Relaxed structures from a DFT study of a free-standing 0.76 nm thick (110) film of Cu (Fm-3m); 6 atomic layers, with 5.5 Cl atoms/nm² adsorbed in an ordered layer on the top face

They can include metastable forms, forms that only their symmetry keeps from distorting, and reference structures, such as a clean host or a free molecule. Many lattices were held, and may come from another functional.

A film (1 Cl and 12 Cu atoms), relaxed in PBEsol:
13
Lattice="2.5284 3.5756 0 -2.5284 3.5756 0 0 0 21.3" pbc="T T F"
Cu -1.194 1.786 7.544
Cu -1.195 5.362 7.545
Cu -2.458 3.568 8.689
Cu 0.07 3.58 8.685
Cu -1.192 1.789 9.977
Cu -1.193 5.363 9.977
Cu -2.452 3.593 11.243
Cu 0.076 3.56 11.241
Cu -1.237 1.789 12.475
Cu -1.128 5.365 12.474
Cu 0.084 3.478 13.719
Cu -2.444 3.678 13.717
Cl 0.102 1.79 15.261

A film (1 Cl and 12 Cu atoms), relaxed in PBEsol:
13
Lattice="2.5284 3.5756 0 -2.5284 3.5756 0 0 0 21.3" pbc="T T F"
Cu -1.176 1.78 7.613
Cu -1.176 5.371 7.613
Cu -2.424 3.576 8.755
Cu 0.079 3.576 8.756
Cu -1.166 1.782 10.045
Cu -1.166 5.37 10.045
Cu -2.43 3.576 11.312
Cu 0.101 3.576 11.314
Cu -1.168 1.813 12.544
Cu -1.168 5.338 12.544
Cu -2.432 3.575 13.783
Cu 0.087 3.576 13.784
Cl 1.355 3.579 15.587

A film (1 Cl and 12 Cu atoms), relaxed in r2SCAN:
13
Lattice="2.5284 3.5756 0 -2.5284 3.5756 0 0 0 21.3" pbc="T T F"
Cu 1.227 1.944 7.528
Cu -1.302 1.974 7.528
Cu -0.053 0.171 8.681
Cu -0.022 3.747 8.681
Cu -1.302 1.966 9.978
Cu 1.227 1.952 9.978
Cu -0.033 0.171 11.258
Cu -0.042 3.747 11.258
Cu -1.302 1.928 12.493
Cu 1.227 1.99 12.493
Cu -0.043 0.171 13.749
Cu -0.032 3.747 13.749
Cl -1.302 3.747 15.576

A film (1 Cl and 12 Cu atoms), relaxed in r2SCAN:
13
Lattice="2.5284 3.5756 0 -2.5284 3.5756 0 0 0 21.3" pbc="T T F"
Cu 1.193 1.788 7.527
Cu 1.183 5.364 7.527
Cu -0.076 3.566 8.682
Cu 2.452 3.586 8.682
Cu 1.186 1.788 9.978
Cu 1.189 5.364 9.978
Cu -0.076 3.598 11.259
Cu 2.452 3.554 11.259
Cu 1.134 1.788 12.493
Cu 1.242 5.364 12.493
Cu 2.452 3.476 13.754
Cu -0.076 3.676 13.754
Cl -0.076 5.364 15.336
